Relaxed structures from a DFT study of F on O's site in a stack of amorphous Ta2O5 between TiN(001) electrodes with 5.2 more O per nm²

They can include metastable forms and reference structures, such as a clean host or a free molecule. Learned potentials proposed many of the starting structures, and made any amorphous part.

A periodic cell (N65O112Ta40Ti65), relaxed in HSE06:
282
Lattice="10.79 0 0 0 10.79 0 -1.1909 1.031 29.9205" pbc="T T T"
Ti 4.657 4.656 0.003
Ti 7.97 9.671 0.045
Ti 9.654 1.4 0.075
Ti 7.118 2.93 0.129
Ti 0.643 3.841 0.108
Ti 6.366 7.182 0.108
Ti 10.442 7.928 0.077
Ti 1.338 10.447 0.135
N 2.618 4.245 0.239
N 7.571 0.909 0.322
N 0.982 1.768 0.313
N 5.075 2.555 0.289
N 9.234 3.376 0.329
N 6.778 5.045 0.315
N 0.11 5.917 0.274
N 4.237 6.764 0.286
N 8.412 7.54 0.271
N 1.812 8.43 0.309
N 5.951 9.253 0.299
N 10.089 10.053 0.314
N 3.437 0.126 0.409
Ti 5.531 0.512 0.433
N 5.521 0.513 2.336
N 9.675 1.338 2.316
N 7.17 2.989 2.31
N 0.541 3.837 2.288
Ti 2.618 4.223 2.343
N 4.68 4.662 2.289
Ti 6.769 5.11 2.335
N 8.838 5.482 2.316
Ti 0.104 5.912 2.338
N 2.194 6.319 2.308
Ti 4.277 6.694 2.323
N 6.342 7.137 2.279
Ti 8.397 7.546 2.349
N 10.495 7.971 2.298
N 3.86 8.812 2.329
N 8.011 9.63 2.319
N 1.357 10.465 2.294
Ti 3.346 0.127 2.412
Ti 7.675 0.908 2.417
Ti 0.948 1.747 2.36
N 3.028 2.183 2.369
Ti 5.063 2.672 2.399
Ti 9.251 3.42 2.355
Ti 1.836 8.404 2.354
Ti 5.901 9.132 2.397
Ti 10.127 10.053 2.357
Ti 5.552 0.497 4.432
Ti 9.629 1.362 4.442
N 0.954 1.754 4.445
Ti 0.553 3.889 4.437
N 2.619 4.247 4.419
Ti 4.664 4.652 4.438
Ti 8.883 5.462 4.44
N 0.117 5.896 4.419
N 4.271 6.733 4.439
Ti 6.375 7.161 4.413
N 8.422 7.553 4.446
Ti 10.479 7.908 4.444
N 1.776 8.382 4.427
Ti 7.994 9.667 4.444
N 10.07 10.047 4.447
Ti 1.364 10.427 4.425
N 7.598 0.923 4.476
Ti 3.063 2.162 4.505
N 5.102 2.582 4.458
Ti 7.15 2.966 4.45
N 9.251 3.413 4.45
N 6.762 5.062 4.461
Ti 2.148 6.322 4.451
Ti 3.874 8.805 4.462
N 5.943 9.213 4.455
N 3.447 10.867 4.459
Ti 7.641 0.895 6.541
Ti 0.894 1.69 6.515
Ti 5.168 2.619 6.534
N 0.535 3.824 6.548
Ti 2.631 4.228 6.504
Ti 0.076 5.891 6.492
Ti 4.344 6.666 6.52
Ti 1.805 8.422 6.489
Ti 5.918 9.182 6.535
Ti 10.11 10.076 6.526
Ti 3.405 10.891 6.518
N 5.53 0.501 6.553
N 9.658 1.335 6.602
N 3.034 2.163 6.604
N 7.191 2.997 6.614
Ti 9.221 3.411 6.558
N 4.702 4.639 6.595
Ti 6.773 5.106 6.585
N 8.833 5.488 6.565
N 2.203 6.3 6.574
N 6.346 7.135 6.583
Ti 8.36 7.539 6.556
N 10.491 7.971 6.556
N 3.857 8.784 6.563
N 8.009 9.628 6.589
N 1.365 10.451 6.571
N 0.995 1.719 8.546
N 2.619 4.218 8.53
N 1.77 8.361 8.528
N 5.921 9.205 8.54
Ti 3.031 2.136 8.568
N 5.124 2.55 8.605
N 9.267 3.433 8.569
N 0.119 5.895 8.564
N 4.273 6.698 8.598
N 8.402 7.551 8.583
N 10.081 10.066 8.603
N 3.432 10.885 8.559
N 7.616 0.914 8.656
Ti 0.555 3.862 8.723
N 6.759 5.082 8.667
Ti 2.198 6.295 8.743
Ti -0.249 7.961 8.675
Ti 3.831 8.744 8.688
Ti 5.523 0.481 8.907
Ti 9.697 1.335 8.922
Ti 7.22 2.995 8.857
Ti 4.639 4.579 8.941
Ti 8.013 9.645 8.871
Ti 1.357 10.45 8.877
Ti 6.299 7.154 8.973
Ti 8.865 5.541 9.052
O 0.616 3.71 10.477
O -0.265 7.962 10.492
O 3.652 8.865 10.481
O 1.637 10.444 10.62
O 5.217 11.049 10.623
O 10.02 1.493 10.685
O 7.506 3.128 10.664
O 4.349 4.199 10.663
O 2.254 6.138 10.666
O 6.197 7.448 10.699
O 7.767 9.549 10.674
O 9.019 5.817 10.778
O 3.184 1.706 11.179
Ta 3.437 10.479 11.4
Ta 0.228 2.55 11.956
Ta 9.89 7.222 12.034
Ta 6.75 8.778 12.091
Ta 3.95 3.126 12.256
Ta 2.186 5.679 12.417
O 5.745 2.721 12.468
Ta 7.555 3.391 12.521
O 9.568 3.425 12.647
O 1.914 3.676 12.581
O 4.841 9.518 12.586
O 8.166 7.691 12.718
O 0.329 5.984 12.796
O -0.103 8.719 12.899
O 0.737 1.033 12.969
O 3.975 4.946 13.157
O 6.984 5.036 13.163
O 2.735 7.26 13.247
O 2.599 9.934 13.173
O 7.142 10.231 13.285
O 5.589 7.487 13.436
O 7.811 2.105 13.9
Ta 0.652 10.107 13.947
O 3.789 2.006 13.957
Ta 3.95 8.513 14.007
O 9.552 10.56 14.274
Ta 5.728 5.775 14.501
Ta 7.892 11.21 14.726
O 1.278 8.576 15.118
O 5.538 3.97 15.259
O 4.304 6.854 15.409
O 4.3 9.635 15.485
Ta 4.518 2.4 15.577
O 7.084 6.459 15.562
O 0.783 11.032 15.64
O 6.018 1.015 15.653
O 7.252 9.68 15.894
O 9.629 7.811 15.99
O 3.038 3.423 16.149
O 8.9 1.108 16.508
O 1.002 5.681 16.462
Ta 0.762 7.492 16.608
Ta 7.894 8.018 16.62
O 0.482 2.885 16.851
Ta 5.404 10.294 16.98
Ta 0.099 1.139 17.114
O 4.173 1.172 17.184
O 5.773 8.336 17.229
O 2.533 7.913 17.306
O 5.505 5.501 17.518
Ta 4.181 7.016 17.523
O 7.634 3.231 17.631
Ta 1.942 4.147 17.553
O 3.074 5.52 18.04
O 8.269 6.434 17.977
Ta 7.116 4.967 18.152
O 8.448 8.884 18.178
O 6.715 11.109 18.223
O 1.569 11.297 18.163
Ta 8.106 1.528 18.404
O 0.064 7.689 18.411
O 2.986 2.88 18.645
O 4.137 10.039 18.594
O 9.844 0.945 18.771
Ta 3.158 1.054 19.029
O 0.764 4.12 19.162
O 4.522 7.54 19.265
Ta 9.297 7.727 19.513
O 6.92 4.903 19.923
O 8.081 2.307 20.159
Ta 3.669 8.888 20.335
O 4.619 1.17 20.397
O 7.386 7.948 20.387
O 1.773 1.822 20.584
O 9.113 6.204 20.573
O 2.455 10.392 20.633
Ta 1.163 3.596 20.895
O 9.683 8.987 20.907
O 2.556 4.803 21.075
O 2.763 7.537 21.176
O 7.116 10.607 21.337
O -0.597 3.592 21.541
O 5.344 6.128 21.54
Ta 7.225 6.296 21.451
O 4.782 9.386 21.688
Ta 8.348 3.066 21.921
Ta 5.552 0.791 22.014
Ta 8.14 9.202 21.989
Ta 3.558 6 22.241
O 6.533 2.301 22.313
Ta 2.03 11.543 22.325
O 7.815 4.752 22.482
O 3.867 1.436 22.943
O 1.824 2.696 22.912
O 7.545 7.589 22.855
O 0.394 11.278 23.054
O 1.748 6.014 23.22
O 4.015 4.462 23.282
O 8.965 2.09 23.375
O 2.694 9.993 23.393
O 8.898 10.053 23.442
O 4.153 7.39 23.494
O 5.692 10.445 23.676
Ta 4.281 9.21 23.892
Ta 3.269 3.009 24.287
Ta 9.663 11.51 24.508
Ta 1.279 5.909 24.959
O 0.448 7.66 25.093
O 2.2 4.16 25.244
O 5.006 3.147 25.346
O -0.381 5.102 25.441
O 0.254 1.419 25.614
O 2.902 1.497 25.58
O 4.32 8.834 25.735
O 8.333 1.244 25.838
O 7.771 4.327 25.928
O 5.458 6.022 26.046
O 2.612 6.698 26.044
O 9.559 10.036 25.953
Ta 5.993 4.25 26.407
O 1.301 9.883 26.356
O 9.207 7.255 26.499
Ta -0.08 8.598 26.617
Ta 9.099 5.47 26.78
Ta 4.238 7.216 26.803
Ta 1.671 11.708 26.846
Ta 8.792 11.211 27.503
O 1.924 2.532 28.078
O 7.619 6.046 28.125
O 0.82 7.678 28.1
O 8.55 2.216 28.248
O 5.814 3.788 28.167
O -0.656 4.87 28.2
O 3.659 5.903 28.196
O 5.026 8.164 28.229
O 9.375 9.282 28.216
O 2.728 10.592 28.214
O 7.077 10.73 28.172
O -0.058 11.498 28.172
Ti 1.878 3.068 29.75
Ti 7.612 6.404 29.829
Ti 2.705 9.978 29.846
Ti 1.016 7.461 29.869
